Relaxed surfaces of Li2ZnSiS4 (Pc)

Miller indices refer to the conventional cell with roughly a = 6.2 Å, b = 6.5 Å, c = 9.9 Å, beta = 128.6°. A slab's termination, or an adsorbate's site, needn't be the most stable one. Unless it was free, the lattice is the bulk crystal's, which may come from another functional.

A (010) slab (8 Li, 16 S, 4 Si and 4 Zn atoms), relaxed in r2SCAN+rVV10:
32
Lattice="6.1545 0 0 -0.0378 7.7552 0 0 0 24.7711" pbc="T T F"
S 3.607 5.979 6.915
S 3.772 1.756 7.049
Li 5.924 5.794 7.181
Zn 5.901 1.842 7.727
S 0.895 7.713 7.948
Si 3.068 7.688 7.957
Li 3.128 3.92 8.106
S 0.666 3.834 8.316
S 3.736 7.744 10.014
Li 0.012 7.72 10.219
Si -0.016 3.908 10.351
S 4.011 3.929 10.392
Li 3.076 1.916 11.225
Zn 3.079 5.884 11.21
S 0.675 2.133 11.307
S 0.74 5.661 11.266
S 3.836 1.784 13.505
Li -0.02 5.793 13.546
S 3.733 6.01 13.464
Zn 0.021 2.006 13.561
Si 3.08 0.031 14.42
S 0.953 0.051 14.379
Li 3.108 3.842 14.553
S 0.678 3.867 14.757
S 3.725 7.712 16.455
Li 0.07 0.042 16.665
Si 0.01 3.81 16.814
S 3.991 3.835 16.824
Zn 2.805 5.719 17.044
Li 2.865 1.917 17.59
S 0.676 5.634 17.722
S 0.549 2.102 17.856

A (001) slab (16 Li, 32 S, 8 Si and 8 Zn atoms), relaxed in r2SCAN+rVV10 with the first 24 atoms held:
64
Lattice="8.8985 0 0 0.385 8.8902 0 0 0 29.6307" pbc="T T F"
S 4.419 2.913 12.844
S 9.061 7.359 12.844
Li 0.765 0.661 12.855
Si 5.945 1.424 12.868
S 7.881 2.317 12.91
Li 5.407 5.106 12.855
Si 1.689 5.869 12.868
S 3.624 6.762 12.91
S 5.708 0.235 14.623
S 1.451 4.68 14.623
Li 3.15 2.986 14.846
Zn 8.26 3.636 14.785
Li 7.791 7.431 14.846
Zn 4.003 8.081 14.785
S 2.009 0.876 14.968
S 6.651 5.321 14.968
Si 0.846 0.776 16.746
Li 6.09 1.473 16.733
S 8.323 2.365 16.721
Si 5.488 5.221 16.746
Li 1.833 5.918 16.733
S 4.066 6.81 16.721
S 4.512 3.326 16.787
S 9.154 7.771 16.787
S 2.275 0.671 7.193
S 5.69 6.4 7.182
Li 7.639 7.656 7.262
Zn 3.937 7.841 7.694
S 8.531 2.417 8.587
S 4.455 3.464 8.849
Si 0.958 0.822 8.877
S 9.136 7.815 8.994
Si 5.182 5.446 9.079
Li 1.435 5.725 9.177
Li 6.297 1.968 9.261
S 3.53 6.678 9.582
S 6.699 5.44 10.59
S 2.005 1.04 10.743
Zn 3.238 3.03 10.802
Li 8.311 3.475 10.791
Zn 7.81 7.484 10.89
S 5.836 0.319 11.042
S 1.475 4.561 11.215
Li 4.018 8.297 11.154
S 2.093 0.97 18.472
S 6.708 5.438 18.47
Zn 3.203 3.037 18.68
Li 8.261 3.615 18.693
Zn 7.865 7.481 18.742
Li 4.057 8.067 18.746
S 5.808 0.236 18.912
S 1.54 4.646 18.893
S 4.703 3.195 20.437
Li 5.226 5.565 20.379
Li 1.46 8.799 20.447
S 8.068 1.916 20.463
Si 5.919 1.426 20.711
Si 1.709 5.839 20.671
S 8.824 7.002 20.818
S 3.391 7.063 20.828
Zn 0.186 3.349 21.667
S 5.398 0.644 22.511
Li 3.88 2.481 22.493
S 1.765 4.547 22.452

A (010) slab (12 Li, 24 S, 6 Si and 6 Zn atoms), relaxed in r2SCAN+rVV10 with the first 16 atoms held:
48
Lattice="6.1545 0 0 -0.0378 7.7552 0 0 0 31.198" pbc="T T F"
S 3.777 1.768 13.542
Zn 6.108 1.951 13.546
Li 6.101 5.768 13.512
S 3.703 5.991 13.457
S 0.914 0.015 14.379
Si 3.008 7.745 14.451
Li 3.072 3.881 14.589
S 0.643 3.826 14.731
S 3.702 7.704 16.467
Li 0.014 0.004 16.609
Si 6.104 3.868 16.747
S 3.973 3.893 16.819
Li 3.042 1.891 17.686
S 0.644 2.114 17.741
S 0.681 5.646 17.656
Zn 3.011 5.829 17.652
S 3.573 5.953 6.919
S 3.731 1.732 7.039
Li 5.893 5.764 7.166
Zn 5.86 1.813 7.716
S 0.856 7.686 7.936
Si 3.03 7.665 7.953
Li 3.091 3.892 8.108
S 0.628 3.802 8.31
S 3.695 7.727 10.01
Li -0.027 7.693 10.206
Si 6.1 3.877 10.345
S 3.974 3.9 10.394
S 0.708 5.634 11.249
Zn 3.049 5.863 11.207
Li 3.042 1.89 11.252
S 0.636 2.103 11.305
S 3.804 1.756 19.949
Li 6.1 5.768 19.946
S 3.694 5.98 19.893
Zn -0.009 1.985 19.991
S 0.916 0.022 20.804
Si 3.042 0 20.853
Li 3.069 3.815 20.992
S 0.636 3.85 21.188
S 3.686 7.68 22.888
Li 0.032 0.015 23.09
Si 6.126 3.788 23.245
S 3.952 3.809 23.262
Zn 2.764 5.69 23.482
Li 2.835 1.886 24.032
S 0.635 5.609 24.159
S 0.515 2.075 24.279
